Relaxed structures from a DFT study of Ti at the Σ9 (114)[1-10] symmetric tilt grain boundary in bcc Mo

They can include metastable forms and reference structures, such as a clean host or a free molecule. Learned potentials proposed many of the starting structures, and made any amorphous part.

A periodic cell (143 Mo and 1 Ti atoms), relaxed in r2SCAN with the first 20 atoms held:
144
Lattice="8.9117 0 0 0 9.4523 0 0 0 27.2938" pbc="T T T"
Mo 1.114 3.699 0.082
Mo 5.57 3.699 0.082
Mo 3.342 8.425 0.082
Mo 7.798 8.425 0.082
Mo 1.114 1.07 0.304
Mo 5.57 1.07 0.304
Mo 3.342 5.796 0.304
Mo 7.798 5.796 0.304
Mo 3.342 3.192 1.466
Mo 7.798 3.192 1.466
Mo 1.114 7.918 1.466
Mo 5.57 7.918 1.466
Mo 3.342 0.528 25.355
Mo 7.798 0.528 25.355
Mo 1.114 5.255 25.355
Mo 5.57 5.255 25.355
Mo 3.342 3.078 26.033
Mo 7.798 3.078 26.033
Mo 1.114 7.804 26.033
Mo 5.57 7.804 26.033
Mo 3.342 0.627 2.09
Mo 7.798 0.627 2.09
Mo 1.114 5.353 2.093
Mo 5.57 5.353 2.092
Mo 1.115 2.665 2.863
Mo 5.571 2.666 2.864
Mo 3.343 7.392 2.865
Mo 7.799 7.391 2.865
Mo 1.115 0.066 3.56
Mo 5.571 0.066 3.56
Mo 3.343 4.792 3.56
Mo 7.798 4.792 3.56
Mo 3.342 2.137 4.354
Mo 7.798 2.137 4.354
Mo 1.114 6.861 4.352
Mo 5.57 6.862 4.354
Mo 1.114 4.262 5.058
Mo 5.57 4.261 5.056
Mo 3.342 8.987 5.054
Mo 7.798 8.987 5.053
Mo 1.114 1.634 5.816
Mo 5.57 1.632 5.817
Mo 3.343 6.359 5.82
Mo 7.797 6.359 5.821
Mo 3.342 3.743 6.532
Mo 7.797 3.743 6.532
Mo 1.114 8.47 6.535
Mo 5.57 8.471 6.532
Mo 3.341 1.102 7.325
Mo 7.797 1.102 7.325
Mo 1.113 5.822 7.325
Mo 5.569 5.824 7.327
Mo 1.113 3.214 8.037
Mo 5.569 3.214 8.038
Mo 3.34 7.941 8.033
Mo 7.797 7.941 8.033
Mo 1.113 0.592 8.775
Mo 5.568 0.591 8.787
Mo 3.337 5.316 8.791
Mo 7.799 5.315 8.792
Mo 3.336 2.713 9.504
Mo 7.802 2.713 9.504
Mo 1.113 7.444 9.511
Mo 5.569 7.434 9.5
Mo 3.347 0.052 10.284
Mo 7.791 0.052 10.283
Mo 1.113 4.78 10.301
Mo 5.569 4.775 10.296
Mo 1.114 2.166 11.018
Mo 5.57 2.176 11.01
Mo 3.344 6.9 11.007
Mo 7.795 6.9 11.008
Mo 3.339 4.201 11.725
Mo 7.8 4.201 11.724
Mo 1.113 8.928 11.678
Mo 5.569 8.925 11.704
Mo 3.347 1.64 12.382
Mo 7.793 1.64 12.382
Mo 1.114 6.39 12.392
Mo 5.57 6.381 12.384
Ti 1.114 0.978 13.727
Mo 5.57 1.017 13.726
Mo 3.347 5.761 13.729
Mo 7.793 5.76 13.729
Mo 5.566 3.655 13.926
Mo 1.112 3.683 13.955
Mo 3.326 8.4 13.981
Mo 7.806 8.4 13.981
Mo 3.344 1.525 15.109
Mo 7.792 1.525 15.108
Mo 1.112 6.238 15.111
Mo 5.568 6.266 15.114
Mo 3.342 4.094 15.725
Mo 7.792 4.094 15.725
Mo 5.567 8.82 15.743
Mo 1.111 8.816 15.759
Mo 1.111 2.051 16.487
Mo 5.567 2.057 16.498
Mo 3.344 6.776 16.511
Mo 7.791 6.776 16.511
Mo 1.112 4.659 17.204
Mo 5.567 4.653 17.201
Mo 3.344 9.386 17.209
Mo 7.791 9.386 17.209
Mo 3.336 2.591 18
Mo 7.801 2.591 17.999
Mo 1.112 7.317 17.989
Mo 5.568 7.314 18.002
Mo 1.112 0.468 18.706
Mo 5.568 0.467 18.696
Mo 3.337 5.191 18.695
Mo 7.799 5.191 18.695
Mo 1.113 3.09 19.458
Mo 5.569 3.091 19.455
Mo 3.34 7.82 19.463
Mo 7.797 7.82 19.463
Mo 3.34 0.983 20.177
Mo 7.798 0.983 20.177
Mo 1.113 5.706 20.179
Mo 5.569 5.707 20.176
Mo 3.342 3.627 20.972
Mo 7.797 3.627 20.972
Mo 1.114 8.351 20.966
Mo 5.569 8.355 20.97
Mo 1.113 1.515 21.678
Mo 5.569 1.513 21.678
Mo 3.342 6.24 21.675
Mo 7.796 6.24 21.675
Mo 1.114 4.139 22.427
Mo 5.57 4.139 22.428
Mo 3.341 8.865 22.43
Mo 7.798 8.865 22.43
Mo 3.341 2.019 23.148
Mo 7.797 2.019 23.147
Mo 5.569 6.744 23.148
Mo 1.114 6.744 23.15
Mo 3.343 4.679 23.938
Mo 7.798 4.679 23.938
Mo 1.114 9.405 23.935
Mo 5.57 9.406 23.936
Mo 1.115 2.556 24.648
Mo 5.571 2.556 24.648
Mo 3.343 7.282 24.647
Mo 7.799 7.282 24.647

A slab (143 Mo and 1 Ti atoms), relaxed in r2SCAN with the first 20 atoms held:
144
Lattice="8.9117 0 0 0 9.4523 0 0 0 38.85" pbc="T T F"
Mo 3.34 0.533 18.124
Mo 7.796 0.533 18.124
Mo 1.112 5.259 18.124
Mo 5.568 5.259 18.124
Mo 3.34 3.082 18.81
Mo 7.796 3.082 18.81
Mo 1.112 7.808 18.81
Mo 5.568 7.808 18.81
Mo 1.112 3.729 20.151
Mo 5.568 3.729 20.151
Mo 3.34 8.455 20.151
Mo 7.796 8.455 20.151
Mo 1.112 1.107 20.379
Mo 5.568 1.107 20.379
Mo 3.34 5.833 20.379
Mo 7.796 5.833 20.379
Mo 3.34 3.213 21.536
Mo 7.796 3.213 21.536
Mo 1.112 7.939 21.536
Mo 5.568 7.939 21.536
Mo 1.113 0.862 6.515
Mo 5.569 1.038 6.5
Mo 3.36 5.797 6.504
Mo 7.778 5.798 6.504
Ti 1.111 3.552 7.022
Mo 5.567 3.47 7.127
Mo 3.354 8.248 7.134
Mo 7.78 8.25 7.134
Mo 3.3 1.49 7.764
Mo 7.833 1.49 7.765
Mo 1.111 6.229 7.763
Mo 5.567 6.23 7.763
Mo 3.357 4.147 8.468
Mo 7.778 4.147 8.467
Mo 1.112 8.847 8.479
Mo 5.568 8.864 8.46
Mo 1.112 2.079 9.28
Mo 5.568 2.069 9.274
Mo 3.339 6.795 9.296
Mo 7.797 6.795 9.297
Mo 1.111 4.664 9.973
Mo 5.567 4.675 9.996
Mo 3.342 9.408 10.008
Mo 7.792 9.408 10.008
Mo 3.342 2.572 10.75
Mo 7.794 2.573 10.75
Mo 1.112 7.289 10.767
Mo 5.568 7.294 10.753
Mo 1.112 0.464 11.464
Mo 5.568 0.456 11.476
Mo 3.339 5.18 11.48
Mo 7.797 5.181 11.48
Mo 5.568 3.089 12.24
Mo 1.112 3.091 12.254
Mo 3.338 7.818 12.25
Mo 7.799 7.818 12.25
Mo 3.34 0.992 12.96
Mo 7.796 0.992 12.96
Mo 1.112 5.716 12.951
Mo 5.567 5.716 12.954
Mo 3.339 3.63 13.724
Mo 7.798 3.629 13.723
Mo 1.112 8.353 13.731
Mo 5.568 8.354 13.726
Mo 1.112 1.517 14.441
Mo 5.568 1.517 14.447
Mo 3.34 6.243 14.452
Mo 7.797 6.243 14.453
Mo 1.113 4.14 15.207
Mo 5.568 4.139 15.204
Mo 3.341 8.868 15.205
Mo 7.796 8.868 15.205
Mo 3.34 2.018 15.927
Mo 7.797 2.018 15.927
Mo 1.113 6.746 15.921
Mo 5.569 6.745 15.924
Mo 3.341 4.677 16.703
Mo 7.797 4.677 16.702
Mo 1.113 9.402 16.708
Mo 5.569 9.402 16.703
Mo 1.113 2.557 17.42
Mo 5.569 2.557 17.424
Mo 3.342 7.283 17.427
Mo 7.796 7.283 17.427
Mo 3.34 0.647 22.166
Mo 7.796 0.647 22.167
Mo 1.112 5.373 22.167
Mo 5.568 5.373 22.167
Mo 1.113 2.684 22.931
Mo 5.569 2.684 22.931
Mo 3.341 7.41 22.932
Mo 7.796 7.41 22.932
Mo 1.112 0.083 23.63
Mo 5.568 0.083 23.63
Mo 3.34 4.809 23.63
Mo 7.796 4.809 23.63
Mo 3.339 2.154 24.423
Mo 7.795 2.154 24.423
Mo 1.111 6.881 24.423
Mo 5.567 6.881 24.423
Mo 1.111 4.278 25.135
Mo 5.567 4.278 25.135
Mo 3.339 9.004 25.135
Mo 7.794 9.004 25.135
Mo 1.11 1.646 25.885
Mo 5.566 1.646 25.885
Mo 3.338 6.372 25.885
Mo 7.794 6.372 25.885
Mo 3.338 3.756 26.596
Mo 7.794 3.756 26.596
Mo 1.11 8.482 26.596
Mo 5.566 8.482 26.596
Mo 3.338 1.113 27.388
Mo 7.794 1.113 27.388
Mo 1.11 5.839 27.388
Mo 5.566 5.839 27.387
Mo 1.109 3.229 28.104
Mo 5.565 3.229 28.104
Mo 3.337 7.955 28.104
Mo 7.793 7.955 28.104
Mo 1.109 0.617 28.847
Mo 5.564 0.617 28.847
Mo 3.337 5.343 28.847
Mo 7.792 5.343 28.847
Mo 3.338 2.735 29.561
Mo 7.794 2.735 29.561
Mo 1.11 7.461 29.561
Mo 5.565 7.461 29.561
Mo 3.337 0.069 30.401
Mo 7.793 0.069 30.401
Mo 1.11 4.795 30.401
Mo 5.565 4.795 30.401
Mo 1.109 2.155 31.093
Mo 5.565 2.155 31.093
Mo 3.337 6.881 31.093
Mo 7.793 6.881 31.093
Mo 3.336 4.172 31.712
Mo 7.792 4.172 31.712
Mo 1.108 8.898 31.712
Mo 5.564 8.898 31.712
Mo 3.337 1.714 32.356
Mo 7.793 1.714 32.356
Mo 1.109 6.439 32.356
Mo 5.565 6.439 32.356

A slab (144 Mo and 1 Ti atoms), relaxed in r2SCAN with the first 20 atoms held:
145
Lattice="8.9117 0 0 0 9.4523 0 0 0 38.85" pbc="T T F"
Mo 3.34 0.533 18.124
Mo 7.796 0.533 18.124
Mo 1.112 5.259 18.124
Mo 5.568 5.259 18.124
Mo 3.34 3.082 18.81
Mo 7.796 3.082 18.81
Mo 1.112 7.808 18.81
Mo 5.568 7.808 18.81
Mo 1.112 3.729 20.151
Mo 5.568 3.729 20.151
Mo 3.34 8.455 20.151
Mo 7.796 8.455 20.151
Mo 1.112 1.107 20.379
Mo 5.568 1.107 20.379
Mo 3.34 5.833 20.379
Mo 7.796 5.833 20.379
Mo 3.34 3.213 21.536
Mo 7.796 3.213 21.536
Mo 1.112 7.939 21.536
Mo 5.568 7.939 21.536
Ti 7.797 3.05 5.699
Mo 1.143 1.124 6.476
Mo 5.538 1.122 6.477
Mo 3.338 5.706 6.485
Mo 7.795 5.654 6.483
Mo 1.1 3.551 7.066
Mo 5.579 3.551 7.068
Mo 3.337 8.239 7.149
Mo 7.792 8.237 7.159
Mo 3.338 1.507 7.747
Mo 7.796 1.489 7.761
Mo 1.125 6.212 7.762
Mo 5.551 6.211 7.763
Mo 3.338 4.152 8.473
Mo 7.795 4.152 8.491
Mo 1.117 8.846 8.456
Mo 5.561 8.848 8.455
Mo 1.117 2.068 9.294
Mo 5.561 2.068 9.294
Mo 3.338 6.797 9.273
Mo 7.794 6.805 9.263
Mo 1.117 4.679 10.006
Mo 5.559 4.68 10.005
Mo 3.338 9.403 10.001
Mo 7.795 9.409 10.018
Mo 3.339 2.564 10.744
Mo 1.113 7.3 10.736
Mo 5.565 7.3 10.736
Mo 7.794 2.564 10.756
Mo 1.113 0.453 11.469
Mo 5.565 0.453 11.469
Mo 3.339 5.185 11.481
Mo 7.795 5.186 11.485
Mo 1.11 3.089 12.249
Mo 5.568 3.089 12.248
Mo 3.339 7.814 12.243
Mo 7.795 7.819 12.236
Mo 3.339 0.991 12.957
Mo 7.795 0.996 12.962
Mo 1.109 5.715 12.962
Mo 5.569 5.714 12.962
Mo 3.34 3.627 13.728
Mo 7.795 3.627 13.728
Mo 1.11 8.354 13.722
Mo 5.569 8.353 13.722
Mo 1.111 1.515 14.444
Mo 5.568 1.515 14.444
Mo 3.34 6.244 14.453
Mo 7.795 6.243 14.453
Mo 1.113 4.142 15.204
Mo 5.567 4.142 15.204
Mo 3.34 8.866 15.203
Mo 7.796 8.864 15.204
Mo 3.34 2.019 15.926
Mo 7.797 2.019 15.927
Mo 1.114 6.746 15.926
Mo 5.567 6.746 15.926
Mo 3.341 4.676 16.703
Mo 7.797 4.677 16.7
Mo 1.114 9.402 16.704
Mo 5.568 9.402 16.703
Mo 1.113 2.557 17.423
Mo 5.569 2.556 17.423
Mo 3.341 7.282 17.427
Mo 7.797 7.283 17.426
Mo 3.34 0.647 22.167
Mo 7.796 0.647 22.167
Mo 1.112 5.373 22.167
Mo 5.568 5.373 22.167
Mo 1.113 2.684 22.931
Mo 5.569 2.684 22.931
Mo 3.341 7.41 22.932
Mo 7.797 7.41 22.932
Mo 1.113 0.084 23.63
Mo 5.568 0.084 23.63
Mo 3.341 4.81 23.63
Mo 7.796 4.81 23.63
Mo 3.339 2.155 24.423
Mo 7.795 2.155 24.424
Mo 1.111 6.881 24.424
Mo 5.567 6.881 24.424
Mo 1.111 4.278 25.135
Mo 5.567 4.278 25.135
Mo 3.339 9.005 25.135
Mo 7.795 9.005 25.135
Mo 1.111 1.647 25.885
Mo 5.567 1.647 25.885
Mo 3.339 6.373 25.885
Mo 7.795 6.373 25.885
Mo 3.339 3.757 26.596
Mo 7.795 3.757 26.596
Mo 1.111 8.483 26.596
Mo 5.567 8.483 26.596
Mo 3.339 1.114 27.388
Mo 7.795 1.114 27.388
Mo 1.111 5.84 27.388
Mo 5.567 5.84 27.388
Mo 1.111 3.23 28.105
Mo 5.566 3.23 28.105
Mo 3.338 7.956 28.105
Mo 7.794 7.956 28.105
Mo 1.11 0.618 28.847
Mo 5.565 0.618 28.848
Mo 3.337 5.344 28.848
Mo 7.793 5.344 28.848
Mo 3.339 2.736 29.562
Mo 7.795 2.736 29.562
Mo 1.111 7.462 29.562
Mo 5.567 7.462 29.562
Mo 3.339 0.07 30.402
Mo 7.794 0.07 30.402
Mo 1.111 4.796 30.402
Mo 5.566 4.796 30.402
Mo 1.11 2.156 31.094
Mo 5.566 2.156 31.094
Mo 3.338 6.882 31.094
Mo 7.794 6.882 31.094
Mo 3.337 4.173 31.713
Mo 7.793 4.173 31.713
Mo 1.109 8.899 31.713
Mo 5.565 8.899 31.713
Mo 3.338 1.715 32.356
Mo 7.794 1.715 32.356
Mo 1.11 6.441 32.356
Mo 5.566 6.441 32.356

A slab (143 Mo and 1 Ti atoms), relaxed in r2SCAN with the first 20 atoms held:
144
Lattice="8.9117 0 0 0 9.4523 0 0 0 38.85" pbc="T T F"
Mo 3.34 0.533 18.124
Mo 7.796 0.533 18.124
Mo 1.112 5.259 18.124
Mo 5.568 5.259 18.124
Mo 3.34 3.082 18.81
Mo 7.796 3.082 18.81
Mo 1.112 7.808 18.81
Mo 5.568 7.808 18.81
Mo 1.112 3.729 20.151
Mo 5.568 3.729 20.151
Mo 3.34 8.455 20.151
Mo 7.796 8.455 20.151
Mo 1.112 1.107 20.379
Mo 5.568 1.107 20.379
Mo 3.34 5.833 20.379
Mo 7.796 5.833 20.379
Mo 3.34 3.213 21.536
Mo 7.796 3.213 21.536
Mo 1.112 7.939 21.536
Mo 5.568 7.939 21.536
Mo 1.112 1.049 6.496
Mo 5.568 1.049 6.496
Mo 3.339 5.776 6.496
Mo 7.795 5.776 6.496
Mo 1.11 3.508 7.136
Mo 5.566 3.508 7.136
Mo 3.338 8.234 7.136
Mo 7.794 8.234 7.136
Mo 3.338 1.495 7.759
Mo 7.794 1.495 7.759
Mo 1.11 6.221 7.759
Mo 5.566 6.221 7.759
Mo 3.339 4.136 8.454
Mo 7.795 4.136 8.454
Mo 1.111 8.862 8.454
Mo 5.567 8.862 8.454
Mo 1.111 2.075 9.287
Mo 5.567 2.075 9.287
Mo 3.339 6.801 9.287
Mo 7.795 6.801 9.287
Mo 1.11 4.682 10.005
Mo 5.566 4.682 10.005
Mo 3.338 9.409 10.005
Mo 7.794 9.409 10.005
Mo 3.339 2.569 10.749
Mo 7.795 2.569 10.749
Mo 1.111 7.296 10.749
Mo 5.567 7.296 10.749
Mo 1.111 0.455 11.473
Mo 5.567 0.455 11.473
Mo 3.339 5.181 11.473
Mo 7.795 5.181 11.473
Mo 1.111 3.089 12.247
Mo 5.567 3.089 12.247
Mo 3.339 7.815 12.248
Mo 7.795 7.815 12.248
Mo 3.339 0.99 12.961
Mo 7.795 0.99 12.961
Mo 1.111 5.716 12.961
Mo 5.567 5.716 12.961
Mo 3.339 3.628 13.724
Mo 7.795 3.628 13.724
Mo 1.111 8.354 13.723
Mo 5.567 8.354 13.723
Mo 1.111 1.516 14.447
Mo 5.567 1.516 14.447
Mo 3.34 6.242 14.447
Mo 7.795 6.242 14.447
Mo 1.112 4.141 15.204
Mo 5.568 4.141 15.204
Mo 3.34 8.867 15.204
Mo 7.796 8.867 15.204
Mo 3.341 2.019 15.926
Mo 7.796 2.019 15.926
Mo 1.113 6.745 15.926
Mo 5.568 6.745 15.926
Mo 3.341 4.676 16.703
Mo 7.797 4.676 16.703
Mo 1.113 9.402 16.703
Mo 5.569 9.402 16.703
Mo 1.113 2.556 17.424
Mo 5.569 2.556 17.424
Mo 3.341 7.282 17.424
Mo 7.797 7.282 17.424
Mo 3.34 0.648 22.167
Mo 7.796 0.646 22.17
Mo 1.112 5.375 22.16
Mo 5.568 5.375 22.159
Mo 1.112 2.683 22.931
Mo 5.57 2.683 22.932
Mo 3.341 7.41 22.93
Mo 7.797 7.41 22.93
Mo 1.112 0.085 23.631
Mo 5.57 0.085 23.631
Mo 3.341 4.807 23.637
Mo 7.797 4.808 23.633
Mo 3.34 2.155 24.426
Mo 7.796 2.157 24.423
Mo 1.11 6.881 24.423
Mo 5.569 6.881 24.423
Mo 1.109 4.281 25.125
Mo 5.571 4.281 25.125
Mo 3.34 9.002 25.135
Mo 7.796 9.004 25.142
Mo 1.114 1.646 25.884
Mo 5.565 1.645 25.884
Mo 3.34 6.369 25.886
Mo 7.796 6.375 25.881
Mo 3.34 3.75 26.607
Mo 7.796 3.75 26.61
Mo 1.112 8.479 26.597
Mo 5.568 8.479 26.596
Mo 3.34 1.105 27.385
Mo 7.795 1.113 27.38
Mo 1.116 5.838 27.385
Mo 5.563 5.838 27.386
Mo 1.129 3.235 28.084
Mo 5.549 3.235 28.085
Mo 7.795 7.943 28.105
Mo 3.339 7.956 28.103
Mo 1.105 0.619 28.847
Mo 5.572 0.618 28.847
Mo 7.794 5.354 28.846
Mo 3.338 5.347 28.852
Mo 3.34 2.731 29.562
Ti 7.795 2.727 29.559
Mo 1.114 7.462 29.562
Mo 5.565 7.462 29.562
Mo 3.339 0.064 30.399
Mo 7.796 0.054 30.402
Mo 1.099 4.792 30.393
Mo 5.58 4.792 30.393
Mo 1.115 2.151 31.083
Mo 5.563 2.151 31.083
Mo 3.34 6.876 31.09
Mo 7.795 6.881 31.096
Mo 3.338 4.162 31.713
Mo 7.795 4.19 31.728
Mo 1.12 8.899 31.719
Mo 5.558 8.9 31.719
Mo 7.795 1.721 32.336
Mo 3.34 1.733 32.362
Mo 1.119 6.437 32.351
Mo 5.562 6.438 32.351
